Relaxed structures from a DFT study of an O vacancy in amorphous In-Ga-Zn oxide (In:Ga:Zn = 4:1:1)

They can include metastable forms and reference structures, such as a clean host or a free molecule. Learned potentials proposed many of the starting structures, and made any amorphous part.

A periodic cell (Ga12In48O101Zn12, charge +2), relaxed in HSE06:
173
Lattice="13.0452 0 0 0 13.0452 0 0 0 13.0452" pbc="T T T"
O 9.582 2.32 0.232
O 3.321 8.406 0.159
O 9.955 5.309 0.306
O 7.621 8.129 0.323
O 6.077 10.288 0.305
Ga 2.443 12.628 0.261
O 5.42 5.973 0.411
O 7.047 3.385 0.509
In 12.569 11.473 0.477
O 12.429 4.134 0.566
O 0.837 9.617 0.639
O 0.369 6.759 0.718
O 2.198 1.389 0.8
O 8.608 11.193 0.822
O 10.796 7.976 1.08
In 6.675 12.159 1.134
Zn 10.488 0.856 1.32
In 4.339 9.945 1.348
In 4.451 4.342 1.381
O 2.371 4.482 1.387
In 8.707 4.096 1.54
O 12.429 1.484 1.553
In 11.531 6.009 1.596
Zn 6.451 6.874 1.846
O 1.429 12.112 1.789
O 4.601 12.063 1.822
O 7.561 0.867 1.925
In 1.703 7.966 1.916
In 7.916 9.541 1.869
Ga 12.328 3.229 2.252
O 11.876 10.962 2.355
O 8.037 5.887 2.519
O 4.757 2.728 2.645
O 10.513 3.54 2.615
O 6.025 8.677 2.583
In 1.307 0.959 2.703
Ga 6.442 2.078 2.708
Zn 1.007 10.562 2.837
In 11.247 8.978 2.925
O 2.985 9.442 2.865
O 12.878 5.076 3.008
Ga 1.678 4.726 3.094
O 10.089 0.357 3.172
O 5.284 5.491 3.163
O 7.032 11.201 3.18
O 2.31 6.545 3.254
O 0.75 2.848 3.427
O 7.678 3.371 3.394
O 0.279 8.747 3.368
O 10.983 6.874 3.459
O 9.127 8.918 3.475
In 4.521 12.628 3.74
In 8.183 12.854 3.833
In 11.438 12.14 4.057
O 6.1 0.848 4.162
Ga 6.595 4.699 4.222
In 9.055 6.579 4.204
O 0.073 0.23 4.304
O 2.932 0.817 4.252
In 9.655 2.972 4.408
In 6.086 9.594 4.444
In 3.913 6.282 4.516
Zn 3.853 2.739 4.618
O 2.745 4.391 4.595
O 1.562 10.844 4.739
In 12.149 5.788 4.83
Ga 3.106 9.593 4.756
O 11.401 10.196 4.887
O 4.447 10.922 4.94
Zn 13.017 2.279 5.193
O 10.207 4.872 5.214
O 4.542 8.193 5.157
O 8.474 1.459 5.305
O 7.232 6.061 5.274
O 5.734 3.499 5.411
In 9.403 9.692 5.482
O 9.026 11.801 5.498
In 0.238 9.279 5.578
In 1.621 12.71 5.641
O 11.141 2.267 5.662
O 12.447 7.436 6.015
O 9.308 7.605 6.022
O 7.328 9.741 6.036
In 6.561 1.544 6.129
O 0.072 4.383 6.103
O 2.26 8.807 6.228
O 6.175 12.56 6.608
O 0.914 1.378 6.652
O 3.481 2.866 6.716
O 3.892 5.769 6.698
In 2.071 4.442 6.757
In 9.783 0.996 6.921
Ga 7.688 11.511 6.892
Zn 4.543 11.64 6.964
In 11.124 3.922 7.102
In 7.595 7.054 7.119
O 11.555 12.978 7.082
In 3.976 7.842 7.324
O 2.871 12.54 7.304
In 5.237 4.175 7.421
In 10.939 7.584 7.399
O 10.194 9.607 7.512
O 0.235 10.384 7.462
Zn 2.72 1.444 7.737
O 9.416 2.875 7.737
O 6.604 2.562 7.898
O 4.241 9.988 7.94
O 8.575 12.805 8.017
Ga 12.787 1.043 8.103
O 10.46 5.641 8.065
O 5.894 7.721 8.22
In 11.503 11.231 8.164
In 2.106 9.957 8.274
O 7.019 5.315 8.379
O 12.174 2.74 8.493
O 7.554 10.521 8.558
O 1.807 4.79 8.87
O 2.547 7.968 8.886
O 8.463 7.71 8.991
In 8.425 3.923 9.15
O 12.223 7.571 9.061
Zn 5.778 9.613 9.11
O 1.436 1.458 9.226
O 4.44 3.207 9.239
Ga 8.977 9.48 9.241
Ga 5.866 2.104 9.535
O 12.401 12.812 9.564
O 5.736 0.332 9.715
In 1.126 6.787 9.8
Ga 6.681 6.774 9.812
O 10.512 10.484 9.838
In 7.554 12.316 9.781
In 0.435 3.316 9.969
In 11.052 5.966 10.024
O 2.103 10.861 10.147
Zn 11.793 9.081 10.316
In 1.431 12.783 10.336
O 9.989 4.244 10.515
In 3.396 4.46 10.461
O 5.155 5.706 10.523
O 7.178 2.886 10.668
O 6.079 10.873 10.672
O 12.876 5.234 10.833
O 5.831 8.227 10.911
Zn 11.202 0.46 11.025
O 8.956 0.024 11.136
O 0.594 8.461 11.092
O 7.758 5.98 11.189
O 8.497 9.677 11.16
O 12.204 2.149 11.42
O 10.778 7.498 11.381
In 4.833 12.309 11.385
O 3.178 0.447 11.535
O 2.518 6.143 11.451
O 1.824 3.374 11.553
In 6.377 4.568 11.944
Ga 6.828 9.448 11.904
In 2.07 9.677 11.923
In 4.376 7.084 11.987
In 9.712 11.156 12.098
In 10.884 3.593 12.237
O 11.576 10.168 12.208
O 4.456 3.642 12.348
O 0.775 12.643 12.304
In 7.827 1.612 12.399
Zn 3.231 2.199 12.399
O 6.257 0.299 12.527
In 9.096 7.076 12.476
In 1.157 5.046 12.748
O 3.394 11.131 12.716
In 12.343 8.316 12.79
O 11.007 12.746 12.843
Zn 0.316 1.547 12.877

A periodic cell (Ga12In48O101Zn12, charge +2), relaxed in r2SCAN:
173
Lattice="13.0452 0 0 0 13.0452 0 0 0 13.0452" pbc="T T T"
O 3.353 8.44 0.188
Zn 4.352 1.916 0.269
O 9.632 2.436 0.325
O 9.901 5.446 0.319
O 5.388 6.096 0.401
In 12.728 11.544 0.367
O 7.088 3.454 0.523
O 12.379 4.292 0.54
O 7.612 8.066 0.523
O 6.068 10.126 0.503
Ga 2.722 12.433 0.505
O 0.846 9.692 0.57
O 0.362 6.848 0.68
O 8.567 11.161 0.707
In 6.566 12.144 0.661
O 2.635 1.224 0.802
O 10.842 8.212 1
Zn 10.649 0.931 1.187
O 12.648 1.598 1.333
O 2.29 4.482 1.439
In 4.347 4.566 1.416
In 8.773 4.176 1.544
In 11.523 6.149 1.535
O 7.469 0.779 1.615
In 4.407 9.703 1.567
O 4.369 11.955 1.663
Zn 6.503 6.916 1.814
O 1.432 12.084 1.819
In 1.604 7.966 1.98
In 7.837 9.624 1.957
O 4.785 2.635 2.143
Ga 12.37 3.306 2.147
O 11.858 11.07 2.317
Ga 6.474 2.1 2.473
In 1.35 1.012 2.598
O 10.6 3.671 2.603
O 7.892 5.803 2.694
O 5.971 8.626 2.755
In 11.188 9.071 2.918
O 2.897 9.422 2.938
Zn 0.843 10.628 2.932
O 10.08 0.683 3.028
O 12.888 5.173 2.986
Ga 1.653 4.726 3.184
O 5.205 5.466 3.185
O 6.85 11.268 3.172
O 7.679 3.29 3.304
O 2.338 6.525 3.316
O 0.747 2.885 3.364
O 10.896 6.94 3.399
O 0.219 8.767 3.38
O 9.053 9.007 3.558
In 4.599 12.581 3.61
In 8.18 12.889 3.612
O 6.105 0.898 3.964
In 11.315 12.247 4.035
Ga 6.652 4.727 4.111
O 0.04 0.298 4.216
O 2.997 0.822 4.22
In 9.657 2.854 4.247
In 9.019 6.664 4.261
In 3.895 6.206 4.641
In 6.03 9.625 4.574
O 2.68 4.268 4.713
Zn 3.767 2.625 4.816
In 12.059 5.807 4.783
Ga 3.005 9.642 4.809
O 1.446 10.889 4.805
O 11.421 10.163 4.913
O 4.37 10.965 4.94
Zn 12.884 2.287 5.03
O 9.442 11.955 5.069
O 8.399 1.415 5.223
O 10.111 4.858 5.169
O 4.47 8.23 5.245
O 5.636 3.495 5.276
O 7.204 6.037 5.312
O 11.067 2.211 5.599
In 9.428 9.872 5.573
In 1.573 12.871 5.624
In 0.148 9.287 5.656
In 6.493 1.609 5.989
O 12.959 4.354 6.037
O 12.348 7.433 6.007
O 9.271 7.753 6.076
O 7.362 10.034 6.076
O 2.165 8.866 6.296
O 0.914 1.66 6.536
O 5.969 12.662 6.608
In 9.776 0.889 6.747
O 3.955 5.739 6.729
In 1.8 3.875 6.823
O 3.548 2.636 6.885
In 10.995 3.933 7.028
Zn 4.34 11.734 6.963
O 11.643 12.974 7.075
In 7.654 6.917 7.167
Ga 7.294 11.515 7.187
O 2.486 12.118 7.318
In 5.169 4.161 7.406
In 3.935 7.787 7.354
In 10.931 7.66 7.474
O 9.379 2.748 7.716
O 6.568 2.615 7.801
O 10.101 9.663 7.807
O 8.653 12.577 7.835
O 12.974 10.099 7.863
Ga 12.785 1.16 8.023
O 4.284 10.047 7.976
O 10.321 5.684 8.052
O 5.879 7.647 8.201
In 2.12 10.098 8.156
O 12.122 2.84 8.43
O 7.032 5.268 8.42
In 11.304 11.385 8.415
Zn 3.156 1.518 8.517
O 7.274 10.527 8.823
O 1.846 4.59 8.88
O 2.591 8.01 8.92
O 12.371 7.497 9.017
O 8.369 7.717 9.029
In 8.501 3.912 9.135
Zn 5.693 9.425 9.115
O 1.274 1.5 9.162
O 4.42 2.994 9.349
Ga 8.842 9.489 9.36
Ga 6.032 2.101 9.498
O 6.189 0.324 9.589
O 12.272 12.882 9.625
In 1.277 6.605 9.727
Ga 6.679 6.733 9.785
Zn 12.891 9.3 9.805
O 3.38 0.128 9.898
In 8.011 12.397 9.911
In 0.344 3.293 10.014
In 11.111 6.002 9.992
O 9.78 11.124 9.982
O 1.506 10.635 10.109
In 1.344 12.717 10.25
O 10.003 4.306 10.509
O 5.132 5.733 10.496
O 7.178 3.018 10.662
In 3.396 4.181 10.682
O 12.912 5.236 10.823
O 5.756 8.473 10.897
In 4.9 12.431 11.004
Zn 11.084 0.599 11.082
O 0.864 8.217 11.135
O 9.044 0.63 11.16
O 7.702 6.086 11.234
O 8.607 9.262 11.337
O 10.829 7.434 11.394
O 6.699 11.373 11.419
O 12.171 2.183 11.454
O 2.581 5.99 11.466
O 1.698 3.242 11.69
O 11.877 10.259 11.75
In 4.338 7.132 11.904
In 2.148 9.691 11.921
In 6.372 4.65 11.974
Ga 6.881 9.502 12.005
In 9.898 10.909 12.143
In 10.882 3.663 12.233
O 3.497 11.309 12.285
O 1.061 12.78 12.311
In 7.827 1.76 12.442
O 4.507 3.648 12.432
In 9.078 7.231 12.403
O 5.737 0.73 12.528
In 12.343 8.364 12.56
Zn 0.746 1.728 12.682
In 1.13 5.074 12.756
O 11.025 12.648 12.837

A periodic cell (Ga12In48O101Zn12, charge +2), relaxed in HSE06:
173
Lattice="13.0452 0 0 0 13.0452 0 0 0 13.0452" pbc="T T T"
O 3.384 8.467 0.128
Zn 4.361 1.911 0.293
O 9.629 2.451 0.319
O 9.907 5.452 0.342
O 5.39 6.089 0.416
In 12.7 11.55 0.391
O 7.118 3.463 0.506
O 12.383 4.31 0.547
O 6.073 10.119 0.474
Ga 2.693 12.433 0.505
O 7.666 8.043 0.566
O 0.874 9.694 0.566
O 0.379 6.858 0.662
O 8.536 11.172 0.695
In 6.554 12.137 0.707
O 2.637 1.215 0.822
O 10.895 8.187 1.014
Zn 10.636 0.962 1.212
O 12.651 1.627 1.339
O 2.304 4.495 1.446
In 4.356 4.565 1.425
In 11.538 6.168 1.528
In 4.414 9.694 1.542
O 7.471 0.777 1.629
In 8.778 4.179 1.553
O 4.365 11.936 1.67
Zn 6.533 6.917 1.813
O 1.409 12.101 1.822
In 7.853 9.62 1.942
In 1.586 7.976 1.978
O 4.815 2.642 2.139
Ga 12.367 3.326 2.156
O 11.851 11.059 2.336
Ga 6.485 2.083 2.5
In 1.32 1.021 2.595
O 10.59 3.637 2.614
O 7.886 5.779 2.722
O 5.973 8.641 2.739
In 11.19 9.054 2.92
O 2.906 9.41 2.91
Zn 0.828 10.633 2.926
O 12.885 5.178 2.988
O 10.072 0.672 3.051
O 6.88 11.261 3.134
Ga 1.651 4.738 3.184
O 5.191 5.451 3.205
O 7.681 3.279 3.319
O 2.332 6.536 3.306
O 0.726 2.883 3.379
O 10.883 6.917 3.401
O 0.215 8.765 3.379
O 9.074 9.012 3.538
In 4.558 12.604 3.592
In 8.183 12.871 3.621
O 6.099 0.867 3.966
In 11.298 12.226 4.038
Ga 6.642 4.715 4.118
O 0.018 0.284 4.222
O 2.975 0.831 4.217
In 9.653 2.83 4.253
In 9.026 6.621 4.281
In 6.027 9.645 4.543
In 3.881 6.223 4.628
O 2.648 4.289 4.725
Zn 3.732 2.648 4.832
In 12.049 5.796 4.781
Ga 3.008 9.647 4.777
O 1.449 10.892 4.787
O 11.424 10.149 4.923
O 4.374 10.974 4.897
Zn 12.857 2.254 5.039
O 9.436 11.918 5.048
O 8.4 1.398 5.244
O 10.121 4.843 5.178
O 4.466 8.246 5.224
O 5.616 3.461 5.263
O 7.226 5.992 5.333
In 9.428 9.847 5.547
O 11.042 2.216 5.627
In 0.153 9.272 5.635
In 1.566 12.867 5.607
In 6.492 1.597 5.98
O 12.934 4.359 6.05
O 12.316 7.438 5.982
O 7.365 10.05 6.034
O 9.244 7.745 6.078
O 2.165 8.886 6.267
O 0.89 1.63 6.546
O 5.986 12.662 6.611
O 4.005 5.764 6.698
In 9.759 0.93 6.801
In 1.744 3.849 6.835
O 3.502 2.667 6.901
Zn 4.364 11.717 6.925
In 10.988 3.935 7.044
O 11.597 12.988 7.133
In 7.632 6.905 7.172
Ga 7.318 11.514 7.162
In 3.933 7.794 7.333
O 2.512 12.116 7.269
In 5.135 4.149 7.377
In 10.915 7.633 7.459
O 6.523 2.623 7.767
O 9.375 2.775 7.768
O 10.131 9.634 7.833
O 12.995 10.116 7.841
O 8.639 12.596 7.839
O 4.296 10.032 7.947
Ga 12.774 1.154 8.048
O 10.319 5.679 8.076
In 2.159 10.136 8.108
O 5.863 7.63 8.187
O 12.14 2.851 8.431
O 7.047 5.274 8.442
In 11.309 11.375 8.438
Zn 3.146 1.544 8.555
O 7.293 10.526 8.793
O 1.841 4.575 8.873
O 2.544 8 8.859
O 12.407 7.41 8.952
O 8.336 7.732 9.024
Zn 5.722 9.412 9.078
O 1.259 1.488 9.184
In 8.531 3.975 9.173
O 4.425 3.009 9.362
Ga 8.851 9.489 9.366
Ga 6.053 2.138 9.485
O 6.191 0.366 9.622
Zn 13.043 9.173 9.617
O 12.283 12.86 9.648
In 1.315 6.562 9.724
Ga 6.684 6.739 9.794
O 3.372 0.126 9.906
In 7.992 12.398 9.899
In 0.348 3.292 10.026
In 11.152 6.005 10.001
O 9.777 11.129 9.982
O 1.555 10.63 10.074
In 1.347 12.702 10.267
O 10.034 4.335 10.535
O 5.146 5.731 10.522
O 7.199 3.035 10.658
In 3.414 4.17 10.715
O 12.941 5.237 10.825
O 5.768 8.459 10.878
In 4.894 12.466 11.019
Zn 11.091 0.601 11.108
O 0.851 8.23 11.106
O 9.018 0.59 11.189
O 7.707 6.089 11.245
O 8.597 9.279 11.342
O 10.829 7.442 11.382
O 6.661 11.37 11.362
O 12.163 2.206 11.455
O 2.599 5.985 11.463
O 1.702 3.253 11.695
In 4.363 7.125 11.913
In 2.14 9.703 11.91
O 11.809 10.299 11.919
In 6.385 4.653 11.982
Ga 6.864 9.546 11.953
In 9.864 10.969 12.153
In 10.885 3.675 12.256
O 3.473 11.336 12.28
O 1.04 12.782 12.316
In 7.829 1.758 12.447
O 4.524 3.644 12.447
In 9.084 7.232 12.395
In 12.342 8.388 12.538
O 5.746 0.708 12.561
Zn 0.733 1.731 12.683
In 1.14 5.08 12.761
O 11.016 12.691 12.869

A periodic cell (Ga12In48O101Zn12, charge +2), relaxed in r2SCAN:
173
Lattice="13.0452 0 0 0 13.0452 0 0 0 13.0452" pbc="T T T"
O 3.279 8.364 0.2
O 9.534 2.441 0.284
O 9.867 5.428 0.278
O 6.042 10.28 0.347
Ga 2.437 12.603 0.299
O 5.386 5.975 0.421
O 7.522 8.056 0.449
O 12.358 4.288 0.534
In 12.556 11.539 0.507
O 0.291 6.903 0.579
O 0.75 9.673 0.554
O 6.966 3.404 0.668
O 2.503 1.337 0.9
O 8.557 11.209 0.885
O 10.752 8.158 0.979
In 6.58 12.174 1.112
Zn 10.605 1.058 1.296
O 12.621 1.662 1.402
In 4.386 4.4 1.424
O 2.315 4.546 1.393
In 4.303 9.911 1.412
In 11.496 6.156 1.485
In 8.733 4.183 1.555
O 7.532 0.89 1.802
Zn 6.422 6.904 1.84
O 1.336 12.134 1.79
In 1.606 8.002 1.87
In 7.879 9.557 1.917
O 4.534 12.029 1.871
Ga 12.386 3.358 2.202
O 11.774 11.071 2.412
Ga 6.46 2.176 2.602
O 4.725 2.737 2.633
O 10.584 3.666 2.591
O 5.955 8.711 2.639
In 1.314 1.03 2.681
O 7.926 5.866 2.669
O 12.902 5.196 2.936
In 11.197 9.057 2.886
O 2.888 9.491 2.898
Zn 0.94 10.626 2.894
O 10.128 0.71 3.142
Ga 1.68 4.808 3.119
O 5.273 5.525 3.17
O 6.983 11.287 3.209
O 2.308 6.626 3.272
O 0.233 8.799 3.339
O 0.763 2.934 3.442
O 7.724 3.36 3.387
O 10.944 6.931 3.395
O 9.089 8.967 3.546
In 8.231 12.938 3.732
In 4.573 12.69 3.766
O 6.15 0.936 4.088
In 11.331 12.246 4.138
Ga 6.693 4.792 4.167
In 9.053 6.694 4.244
O 0.036 0.303 4.283
O 2.938 0.845 4.276
In 9.732 2.869 4.294
In 3.927 6.318 4.538
In 6.05 9.669 4.472
Zn 3.914 2.787 4.584
O 2.769 4.421 4.594
In 12.098 5.768 4.765
Ga 3.059 9.641 4.772
O 1.474 10.877 4.809
O 11.463 10.153 4.974
O 4.391 10.973 4.976
Zn 13.032 2.354 5.189
O 10.185 4.865 5.2
O 4.502 8.258 5.209
O 9.449 11.95 5.216
O 8.476 1.461 5.286
O 7.229 6.156 5.309
O 5.782 3.601 5.404
In 0.21 9.224 5.566
In 9.477 9.825 5.562
In 1.599 12.79 5.611
O 11.162 2.237 5.667
O 12.413 7.397 5.987
O 7.406 10.008 5.96
In 6.578 1.656 6.074
O 0.052 4.377 6.074
O 9.294 7.75 6.085
O 2.21 8.918 6.297
O 6.052 12.663 6.535
O 0.947 1.444 6.657
O 3.538 2.826 6.673
In 2.064 4.401 6.727
O 3.858 5.771 6.721
In 9.813 0.927 6.836
Ga 7.428 11.526 7.02
Zn 4.478 11.711 6.96
In 11.06 3.913 7.09
In 7.637 6.965 7.202
O 11.597 12.934 7.195
In 10.932 7.544 7.414
In 3.964 7.84 7.361
O 2.71 12.398 7.402
In 5.217 4.166 7.471
Zn 2.742 1.504 7.786
O 9.413 2.779 7.754
O 6.61 2.549 7.935
O 10.269 9.552 7.894
O 4.344 10.027 7.922
O 8.493 12.77 7.878
O 0.082 10.199 7.952
Ga 12.816 1.062 8.121
O 10.3 5.634 8.052
O 5.869 7.675 8.245
In 2.243 10.164 8.213
O 6.983 5.257 8.412
O 12.181 2.758 8.475
In 11.325 11.354 8.524
O 7.434 10.445 8.582
O 1.885 4.655 8.871
O 12.428 7.245 8.883
O 2.543 8.042 8.9
O 8.38 7.685 9.067
O 1.451 1.476 9.222
In 8.393 3.83 9.162
Zn 5.752 9.547 9.196
O 4.375 3.016 9.253
Zn 12.921 9.018 9.415
Ga 8.912 9.46 9.381
Ga 5.875 1.998 9.556
O 12.508 12.802 9.645
O 5.817 0.211 9.701
In 1.303 6.578 9.738
Ga 6.626 6.715 9.838
In 7.716 12.25 9.813
O 9.747 11.175 9.919
In 0.424 3.316 9.99
In 11.065 5.932 9.996
O 2.234 10.874 10.178
In 1.578 12.815 10.362
O 9.978 4.216 10.48
O 5.118 5.599 10.535
O 7.125 2.85 10.73
In 3.421 4.173 10.65
O 12.899 5.23 10.819
O 6.169 10.795 10.773
O 5.766 8.189 10.936
O 0.707 8.395 10.998
O 7.719 5.976 11.216
Zn 11.751 0.419 11.303
O 10.761 7.487 11.268
O 8.544 9.361 11.341
In 4.844 12.211 11.346
O 2.549 6.018 11.442
O 3.255 0.442 11.514
O 12.268 2.25 11.472
O 8.427 12.994 11.581
O 1.734 3.305 11.689
In 2.089 9.658 11.937
In 6.388 4.559 11.999
In 4.325 7.033 11.98
Ga 6.795 9.368 11.98
O 11.6 10.41 12.023
In 9.654 11.233 12.139
In 10.85 3.624 12.23
O 0.772 12.811 12.31
O 4.502 3.545 12.437
In 9.047 7.234 12.366
In 12.198 8.475 12.493
In 7.702 1.62 12.584
O 5.771 0.563 12.737
In 1.097 5.116 12.742
Zn 4.105 1.73 12.836
Zn 0.764 1.906 12.81
O 3.38 11.107 12.761
O 10.96 12.836 12.912

A periodic cell (Ga12In48O101Zn12, charge +2), relaxed in HSE06:
173
Lattice="13.0452 0 0 0 13.0452 0 0 0 13.0452" pbc="T T T"
O 3.267 8.393 0.149
O 9.535 2.449 0.279
O 9.877 5.424 0.309
O 6.033 10.288 0.318
Ga 2.404 12.6 0.271
O 5.376 5.984 0.437
O 7.543 8.049 0.435
O 12.366 4.295 0.546
O 0.74 9.668 0.512
In 12.547 11.521 0.498
O 0.312 6.904 0.565
O 6.992 3.42 0.655
O 2.491 1.317 0.895
O 8.534 11.221 0.869
O 10.803 8.13 0.97
In 6.578 12.178 1.115
Zn 10.609 1.076 1.292
O 12.625 1.676 1.395
In 4.391 4.412 1.425
O 2.323 4.523 1.384
In 4.283 9.927 1.373
In 11.522 6.154 1.478
In 8.739 4.182 1.569
O 7.51 0.898 1.821
O 1.304 12.133 1.77
Zn 6.442 6.902 1.851
In 1.602 8.024 1.852
In 7.853 9.564 1.87
O 4.569 12.004 1.897
Ga 12.382 3.36 2.208
O 11.765 11.046 2.402
Ga 6.455 2.179 2.636
O 4.734 2.763 2.637
O 10.58 3.645 2.609
O 5.952 8.727 2.613
In 1.285 1.024 2.673
O 7.938 5.854 2.704
O 12.911 5.199 2.941
In 11.24 9.023 2.856
O 2.882 9.504 2.876
Zn 0.938 10.636 2.906
O 10.122 0.71 3.135
Ga 1.685 4.819 3.095
O 5.285 5.531 3.2
O 2.335 6.63 3.205
O 7.026 11.272 3.198
O 0.245 8.804 3.337
O 0.739 2.922 3.446
O 7.73 3.357 3.401
O 10.952 6.913 3.395
O 9.1 8.914 3.436
In 8.223 12.956 3.715
In 4.529 12.708 3.763
O 6.125 0.924 4.101
In 11.316 12.234 4.1
Ga 6.707 4.799 4.187
O 0.017 0.271 4.271
O 2.9 0.844 4.252
In 9.731 2.858 4.306
In 9.091 6.662 4.275
In 5.997 9.706 4.426
In 3.906 6.33 4.515
Zn 3.913 2.838 4.595
O 2.742 4.453 4.587
In 12.123 5.764 4.765
Ga 3.027 9.633 4.763
O 1.452 10.869 4.824
O 4.354 10.979 4.948
O 11.42 10.133 4.979
O 9.439 11.933 5.14
Zn 13.018 2.364 5.199
O 10.216 4.877 5.213
O 4.488 8.264 5.176
O 8.473 1.451 5.297
O 7.315 6.128 5.347
In 9.372 9.84 5.301
O 5.787 3.591 5.406
In 0.182 9.261 5.622
In 1.582 12.788 5.602
O 11.142 2.249 5.691
O 7.373 10.016 5.906
O 12.384 7.417 5.955
In 6.571 1.612 6.083
O 0.058 4.395 6.09
O 9.298 7.864 6.122
O 2.196 8.882 6.279
O 6.029 12.625 6.543
O 0.892 1.418 6.65
O 3.504 2.869 6.676
In 2.065 4.442 6.747
O 3.869 5.777 6.692
In 9.787 0.962 6.884
Ga 7.411 11.497 7.02
Zn 4.428 11.688 6.961
In 11.06 3.914 7.107
In 7.639 6.982 7.225
In 3.983 7.836 7.325
O 11.533 12.948 7.278
In 10.935 7.47 7.392
O 2.733 12.504 7.353
In 5.223 4.158 7.461
Zn 2.716 1.484 7.728
O 9.416 2.798 7.799
O 8.446 12.78 7.844
O 6.594 2.536 7.905
O 4.294 10.012 7.927
O 0.096 10.161 7.922
Ga 12.806 1.079 8.14
O 10.252 5.616 8.069
O 5.863 7.676 8.217
In 2.185 10.001 8.294
O 6.981 5.258 8.42
O 12.194 2.784 8.491
O 10.634 9.284 8.515
O 7.519 10.401 8.566
In 11.372 11.373 8.611
O 12.493 7.066 8.811
O 1.898 4.674 8.884
O 2.612 7.979 8.901
O 8.316 7.683 9.101
Zn 5.779 9.546 9.149
O 1.454 1.49 9.215
In 8.413 3.882 9.19
O 4.424 3.079 9.262
Zn 12.537 8.919 9.379
Ga 5.898 2.024 9.549
Ga 8.969 9.418 9.496
O 5.85 0.242 9.73
O 12.555 12.807 9.66
In 1.309 6.602 9.751
Ga 6.639 6.726 9.848
In 7.731 12.255 9.796
O 9.725 11.268 9.922
In 0.457 3.329 9.992
In 11.111 5.901 9.995
O 2.271 10.888 10.168
In 1.619 12.823 10.335
O 9.997 4.229 10.507
In 3.438 4.205 10.65
O 5.13 5.621 10.566
O 7.143 2.875 10.725
O 6.175 10.804 10.732
O 12.92 5.216 10.854
O 5.779 8.192 10.936
O 0.632 8.469 10.896
O 7.723 5.967 11.233
Zn 11.814 0.433 11.33
O 10.764 7.455 11.261
In 4.874 12.225 11.348
O 2.557 6.04 11.447
O 8.566 9.385 11.374
O 3.27 0.431 11.506
O 12.292 2.273 11.478
O 8.391 13.012 11.587
O 1.763 3.321 11.684
In 2.057 9.669 11.896
In 6.386 4.566 12.006
In 4.337 7.047 11.986
Ga 6.797 9.385 11.955
O 11.55 10.404 12.051
In 9.643 11.292 12.146
In 10.864 3.621 12.244
O 0.767 12.796 12.275
O 4.51 3.553 12.444
In 9.059 7.198 12.372
In 12.2 8.474 12.468
In 7.695 1.639 12.582
In 1.11 5.117 12.737
O 5.77 0.564 12.754
Zn 4.093 1.735 12.826
Zn 0.784 1.928 12.811
O 3.359 11.115 12.757
O 10.978 12.844 12.918
